Relaxed surfaces of Mg5GaHg2 (I4/mcm)

Miller indices refer to the conventional cell with roughly a = 10.8 Å, c = 5.6 Å. A slab's termination, or an adsorbate's site, needn't be the most stable one. Unless it was free, the lattice is the bulk crystal's, which may come from another functional.

A (101) slab (6 Ga, 12 Hg and 30 Mg atoms), relaxed in r2SCAN:
48
Lattice="8.1768 0 0 0.9622 8.1199 0 0 0 28.4961" pbc="T T F"
Mg 1.83 4.733 7.598
Hg 6.352 0.858 7.759
Mg 7.11 6.177 7.825
Mg 4.805 3.249 8.043
Ga 2.208 2.056 8.075
Mg 1.805 7.749 8.243
Hg 4.156 6.035 8.365
Mg 7.826 2.97 8.943
Mg 3.951 0.416 9.563
Hg 8.758 5.475 10.197
Mg 5.948 5.365 10.419
Ga 1.348 1.26 10.531
Mg 2.826 3.664 10.499
Mg 6.924 0.063 10.768
Hg 5.447 2.508 10.986
Mg 2.919 6.697 11.344
Mg 8.068 3.104 12.195
Hg 5.514 7.244 12.593
Mg 3.086 1.576 12.857
Ga 0.501 0.431 12.954
Mg 5.063 4.46 12.985
Mg 8.154 6.114 13.215
Hg 2.218 4.318 13.443
Mg 6.07 1.235 13.884
Mg 3.069 6.885 14.612
Hg 6.921 3.802 15.053
Mg 0.985 2.006 15.281
Mg 4.076 3.66 15.511
Ga 8.638 7.689 15.542
Mg 6.053 6.544 15.639
Hg 3.625 0.876 15.903
Mg 1.071 5.016 16.302
Mg 6.22 1.423 17.153
Hg 3.692 5.612 17.51
Mg 2.215 8.057 17.728
Mg 6.313 4.456 17.997
Ga 7.791 6.86 17.965
Mg 3.191 2.755 18.077
Hg 0.381 2.645 18.299
Mg 5.188 7.704 18.933
Mg 1.313 5.15 19.553
Hg 4.983 2.085 20.132
Mg 7.334 0.371 20.254
Ga 6.931 6.064 20.421
Mg 4.334 4.871 20.453
Mg 2.029 1.943 20.671
Hg 2.787 7.262 20.737
Mg 7.309 3.387 20.898

A (001) slab (8 Ga, 16 Hg and 40 Mg atoms), relaxed in r2SCAN:
64
Lattice="10.862 0 0 0 10.862 0 0 0 25.5398" pbc="T T F"
Mg 0 5.431 7.135
Ga 0 0 7.363
Mg 8.49 0.816 8.643
Mg 0.791 2.423 8.601
Hg 9.042 3.648 8.589
Hg 1.82 7.214 8.589
Mg 10.071 8.439 8.601
Mg 2.372 10.046 8.643
Hg 3.59 1.883 8.652
Mg 3.052 4.641 8.727
Mg 7.81 6.221 8.727
Hg 7.272 8.979 8.652
Mg 6.254 3.099 8.76
Mg 4.608 7.763 8.76
Mg 5.431 0 9.572
Ga 0 0 10.026
Mg 0 5.431 9.993
Ga 5.431 5.431 10.018
Hg 7.166 1.74 11.304
Hg 3.696 9.122 11.304
Mg 2.384 0.869 11.394
Mg 9.979 2.394 11.4
Hg 1.747 3.683 11.412
Hg 9.115 7.179 11.412
Mg 0.883 8.468 11.4
Mg 8.478 9.993 11.394
Mg 4.576 3.109 11.458
Mg 7.761 4.568 11.464
Mg 3.101 6.294 11.464
Mg 6.286 7.754 11.458
Mg 5.431 0 12.631
Ga 0 0 12.674
Mg 0 5.431 12.909
Ga 5.431 5.431 12.866
Mg 8.532 0.863 14.076
Hg 3.684 1.748 14.127
Mg 0.855 2.323 14.082
Mg 6.314 3.037 14.14
Mg 3.047 4.562 14.146
Mg 7.815 6.3 14.146
Mg 4.548 7.825 14.14
Mg 10.007 8.54 14.082
Hg 7.178 9.114 14.127
Mg 2.33 9.999 14.076
Hg 9.127 3.691 14.235
Hg 1.735 7.171 14.235
Ga 0 0 15.521
Mg 5.431 0 15.546
Ga 5.431 5.431 15.513
Mg 0 5.431 15.968
Mg 2.379 0.79 16.813
Mg 10.039 2.332 16.78
Mg 0.823 8.53 16.78
Mg 8.483 10.072 16.813
Mg 4.64 3.008 16.939
Hg 1.841 3.548 16.888
Mg 7.803 4.615 16.897
Mg 3.059 6.247 16.897
Hg 9.021 7.314 16.888
Mg 6.222 7.854 16.939
Hg 7.251 1.783 16.951
Hg 3.611 9.079 16.951
Ga 5.431 5.431 18.177
Mg 5.431 0 18.405

A (111) slab (10 Ga, 20 Hg and 50 Mg atoms), relaxed in r2SCAN:
80
Lattice="12.2252 0 0 -2.5743 11.951 0 0 0 25.6455" pbc="T T F"
Hg 8.74 1.187 7.523
Mg -0.681 5.467 7.908
Mg 8.082 6.182 8.024
Mg 4.109 11.301 8.04
Mg 10.123 8.665 8.061
Mg 11.412 1.984 8.174
Ga 5.346 5.506 8.208
Mg 2.64 6.302 8.211
Ga -2.02 11.451 8.284
Hg 4.396 1.272 8.359
Mg 6.716 3.073 8.642
Hg 1.408 3.741 8.683
Mg 0.621 10.616 8.691
Mg 7.525 10.799 8.73
Mg 5.552 8.22 8.821
Hg 0.353 7.824 9.229
Hg 9.409 3.991 9.284
Mg 3.987 3.705 10.026
Mg 1.978 1.255 10.065
Hg 8.111 8.26 10.157
Mg 2.749 8.977 10.35
Mg 8.82 1.405 10.51
Mg 10.401 6.411 10.494
Ga 4.153 6.467 10.536
Ga 11.543 0.491 10.569
Hg 5.247 10.547 10.619
Mg 5.706 0.377 10.68
Mg 6.83 5.639 10.816
Mg -1.851 10.031 10.892
Mg -0.588 3.311 11.125
Mg 1.427 5.81 11.121
Hg 6.364 2.972 11.734
Hg 0.733 11.053 11.695
Mg 5.603 8.222 12.257
Mg 7.545 10.739 12.332
Hg 1.971 3.327 12.46
Mg 8.904 4.061 12.619
Mg 0.205 8.369 12.588
Ga 2.9 7.53 12.777
Mg 9.011 7.552 12.789
Mg 4.178 1.542 12.857
Ga 10.29 1.564 12.869
Mg 4.285 5.033 13.027
Mg 0.76 0.725 13.057
Hg -1.007 5.767 13.185
Mg 3.069 10.306 13.313
Mg 7.586 0.871 13.389
Hg 6.825 6.121 13.911
Hg 9.881 9.992 13.951
Mg -0.463 3.284 14.524
Mg 1.552 5.782 14.52
Mg 6.359 3.455 14.83
Mg 0.24 11.014 14.753
Mg 7.484 8.717 14.966
Hg 5.368 10.498 15.027
Ga 9.036 2.627 15.109
Mg 4.369 7.689 15.135
Ga 1.646 8.603 15.076
Mg 2.788 2.683 15.151
Mg 10.44 0.117 15.295
Hg 5.079 0.834 15.489
Mg 9.202 5.389 15.619
Mg -1.014 7.839 15.58
Hg 0.611 1.27 16.417
Hg 3.781 5.103 16.361
Mg 7.638 0.874 16.824
Mg 3.09 10.246 16.916
Hg -0.444 5.353 16.962
Mg 6.473 6.021 17.004
Mg -2.231 10.429 16.954
Hg 8.794 7.822 17.287
Mg 10.549 2.792 17.434
Ga 7.843 3.587 17.438
Ga 0.409 9.594 17.362
Mg 1.777 7.109 17.471
Mg 3.066 0.429 17.584
Mg 5.108 2.912 17.621
Mg 6.506 9.743 17.605
Mg 1.645 3.627 17.738
Hg 4.449 7.907 18.122

A (211) slab (6 Ga, 12 Hg and 30 Mg atoms), relaxed in r2SCAN:
48
Lattice="8.1768 0 0 -2.8866 11.0213 0 0 0 25.7724" pbc="T T F"
Mg 3.816 3.199 7.568
Mg 1.764 5.542 8.082
Ga 1.241 2.738 8.242
Mg 6.869 3.784 8.181
Mg 4.055 7.857 8.266
Hg 1.212 8.4 8.682
Hg 4.558 5.398 9.204
Mg -1.064 6.818 9.237
Mg 2.782 0.44 9.263
Hg 5.334 1.774 9.379
Hg -2.286 9.609 9.716
Mg 3.102 10.107 9.821
Ga 0.399 4.458 10.28
Mg -0.112 1.608 10.434
Mg 2.98 3.417 10.661
Mg 2.127 6.628 10.995
Mg 5.997 4.068 11.389
Mg -0.006 9.109 11.443
Mg 5.082 7.388 11.602
Mg 5.035 0.75 11.98
Ga -0.486 6.288 12
Hg 2.162 1.176 12.286
Hg 2.673 9.076 12.583
Mg 5.252 10.424 12.706
Mg 1.001 4.06 13.066
Hg 3.579 5.408 13.19
Hg 6.977 2.287 13.487
Mg 4.104 2.713 13.793
Ga -1.439 8.196 13.772
Mg 1.17 7.096 14.17
Mg 6.258 5.376 14.33
Mg 0.256 10.416 14.383
Mg 4.126 7.856 14.778
Mg 6.159 0.046 15.111
Mg 1.074 1.854 15.339
Ga -2.323 10.026 15.492
Mg 3.15 4.378 15.952
Hg 0.362 4.875 16.057
Hg 3.805 1.689 16.393
Mg 6.357 3.023 16.51
Mg -0.861 7.666 16.536
Hg 1.694 9.086 16.568
Hg 5.04 6.084 17.09
Ga 7.898 0.725 17.53
Mg 2.198 6.628 17.506
Mg -0.617 10.7 17.592
Mg 4.488 8.942 17.69
Mg 5.323 0.264 18.204

A (112) slab (8 Ga, 16 Hg and 40 Mg atoms), relaxed in r2SCAN:
64
Lattice="8.1768 0 0 0 15.3612 0 0 0 25.949" pbc="T T F"
Mg 3.893 14.415 7.602
Hg 5.492 1.329 7.942
Ga 1.289 15.262 7.897
Mg 6.901 14.225 8.376
Mg 8.151 2.252 8.787
Mg 5.242 3.974 8.819
Hg 7.815 11.515 8.779
Mg 4.994 11.603 8.786
Mg 8.154 5.324 9.032
Hg 2.324 3.866 9.329
Mg 1.89 9.92 9.5
Mg 1.924 13.019 9.562
Mg 3.015 1.143 9.86
Mg 2.977 6.624 9.877
Hg 4.479 9.011 10.21
Ga 0.393 7.71 10.293
Ga 0.424 15.315 10.446
Hg 4.5 14.037 10.52
Mg 5.965 6.662 10.865
Mg 6.018 1.065 10.97
Mg 7.092 9.906 11.191
Hg 6.883 3.845 11.263
Mg 7.112 13.063 11.448
Mg 4.06 3.828 11.566
Mg 4.107 11.453 11.604
Mg 0.992 2.288 12.076
Mg 0.983 5.442 12.09
Hg 1.255 11.502 12.147
Mg 2.089 8.702 12.405
Mg 2.146 14.27 12.548
Ga 7.645 7.686 12.945
Hg 3.6 1.372 12.995
Hg 3.614 6.309 12.954
Ga 7.746 15.356 13.004
Mg 5.068 8.772 13.401
Mg 5.125 14.34 13.544
Hg 5.96 11.54 13.802
Mg 6.232 2.239 13.859
Mg 6.222 5.392 13.873
Mg 3.107 11.589 14.345
Mg 3.155 3.853 14.383
Mg 0.103 9.979 14.501
Hg 0.331 3.835 14.686
Mg 0.122 13.135 14.758
Mg 1.196 6.616 14.979
Mg 1.249 1.019 15.084
Hg 2.715 9.005 15.429
Ga 6.79 7.727 15.503
Hg 2.735 14.031 15.739
Ga 6.821 15.332 15.656
Mg 4.238 1.056 16.072
Mg 4.199 6.537 16.089
Mg 5.291 10.023 16.387
Mg 5.325 13.122 16.449
Hg 4.891 3.815 16.62
Mg 7.237 2.357 16.917
Mg 1.973 3.706 17.13
Mg 7.241 5.428 17.162
Mg 2.221 11.439 17.163
Hg 7.576 11.527 17.17
Mg 0.313 8.817 17.573
Hg 1.723 6.352 18.007
Ga 5.925 7.78 18.052
Mg 3.322 8.627 18.347

A (321) slab (8 Ga, 16 Hg and 40 Mg atoms), relaxed in r2SCAN with the first 32 atoms held:
64
Lattice="8.1768 0 0 3.3657 15.2492 0 0 0 23.9424" pbc="T T F"
Hg 9.86 8.882 9.814
Mg 3.126 4.21 9.981
Ga 4.809 11.835 9.981
Mg 7.243 7.599 10.117
Mg 6.443 14.171 10.122
Mg 0.99 1.446 10.208
Hg 8.476 4.609 10.213
Mg 7.405 10.833 10.617
Mg 9.427 15.113 10.671
Hg 4.99 6.088 11.076
Mg 4.3 9.25 11.08
Mg 6.224 3.098 11.171
Mg 10.39 11.775 11.166
Mg 2.164 6.487 11.308
Ga 3.847 14.111 11.308
Hg 3.607 1.815 11.474
Hg 7.935 13.435 12.468
Ga 7.696 1.138 12.635
Mg 9.379 8.763 12.635
Mg 1.153 3.474 12.776
Mg 5.318 12.151 12.771
Mg 7.243 5.999 12.862
Hg 6.552 9.161 12.867
Mg 2.115 0.136 13.271
Mg 4.137 4.416 13.325
Hg 3.066 10.641 13.73
Mg 10.552 13.803 13.734
Mg 5.1 1.078 13.82
Mg 4.3 7.65 13.825
Ga 6.733 3.414 13.962
Mg 8.416 11.039 13.962
Hg 1.683 6.367 14.128
Hg 3.338 4.916 7.289
Ga 6.663 7.421 7.322
Mg 8.453 14.772 7.535
Mg 1.081 3.091 7.607
Mg 8.296 9.699 7.614
Hg 2.255 0.201 7.655
Mg 6.251 12.326 7.68
Mg 9.195 6.425 7.943
Mg 4.168 2.26 8.064
Mg 3.132 10.654 8.166
Mg 6.188 4.809 8.342
Ga 5.683 9.6 8.348
Hg 6.901 1.657 8.375
Mg 4.066 7.35 8.525
Mg 3.346 13.928 8.513
Hg 9.003 12.361 8.65
Hg 2.54 2.888 15.292
Mg 8.196 1.321 15.43
Mg 7.477 7.899 15.417
Ga 5.86 5.649 15.594
Mg 5.355 10.44 15.6
Hg 4.642 13.592 15.567
Mg 8.41 4.595 15.776
Mg 7.375 12.989 15.878
Mg 2.348 8.824 15.999
Mg 5.291 2.923 16.262
Mg 3.246 5.551 16.329
Mg 10.461 12.158 16.336
Hg 9.287 15.048 16.287
Mg 3.089 0.477 16.407
Ga 4.88 7.828 16.62
Hg 8.205 10.333 16.653

A (110) slab (8 Ga, 16 Hg and 40 Mg atoms), relaxed in r2SCAN:
64
Lattice="5.6099 0 0 0 15.3612 0 0 0 29.6812" pbc="T T F"
Mg 1.393 3.84 7.34
Mg 4.217 3.84 7.34
Hg 0 1.348 7.376
Hg 0 6.333 7.376
Mg 2.805 1.048 8.56
Mg 2.805 6.632 8.56
Mg 0 8.758 8.74
Mg 0 14.284 8.74
Hg 0 11.521 9.402
Hg 2.805 3.84 9.817
Mg 2.805 9.93 9.898
Mg 2.805 13.112 9.898
Mg 0 2.31 10.113
Mg 0 5.371 10.113
Ga 1.435 0.034 10.915
Ga 4.175 0.034 10.915
Ga 1.435 7.646 10.915
Ga 4.175 7.646 10.915
Mg 0 9.917 11.94
Mg 0 13.125 11.94
Mg 2.805 2.229 12.148
Mg 2.805 5.452 12.148
Hg 2.805 11.521 12.257
Hg 0 3.84 12.517
Mg 0 1.031 13.214
Mg 0 6.65 13.214
Mg 2.805 8.71 13.201
Mg 2.805 14.331 13.201
Mg 1.398 11.521 14.717
Mg 4.212 11.521 14.717
Hg 0 9.015 14.777
Hg 0 14.027 14.777
Hg 2.805 1.335 14.905
Hg 2.805 6.346 14.905
Mg 1.407 3.84 14.965
Mg 4.203 3.84 14.965
Mg 0 1.03 16.481
Mg 0 6.651 16.481
Mg 2.805 8.711 16.468
Mg 2.805 14.33 16.468
Hg 2.805 11.521 17.164
Hg 0 3.84 17.424
Mg 0 9.909 17.533
Mg 0 13.133 17.533
Mg 2.805 2.236 17.741
Mg 2.805 5.444 17.741
Ga 1.37 7.715 18.766
Ga 4.24 7.715 18.766
Ga 1.37 15.327 18.766
Ga 4.24 15.327 18.766
Mg 2.805 9.99 19.568
Mg 2.805 13.051 19.568
Mg 0 2.249 19.783
Mg 0 5.432 19.783
Hg 0 11.521 19.865
Hg 2.805 3.84 20.279
Mg 2.805 1.077 20.941
Mg 2.805 6.604 20.941
Mg 0 8.729 21.121
Mg 0 14.313 21.121
Hg 2.805 9.028 22.305
Mg 1.412 11.521 22.341
Mg 4.198 11.521 22.341
Hg 2.805 14.014 22.305
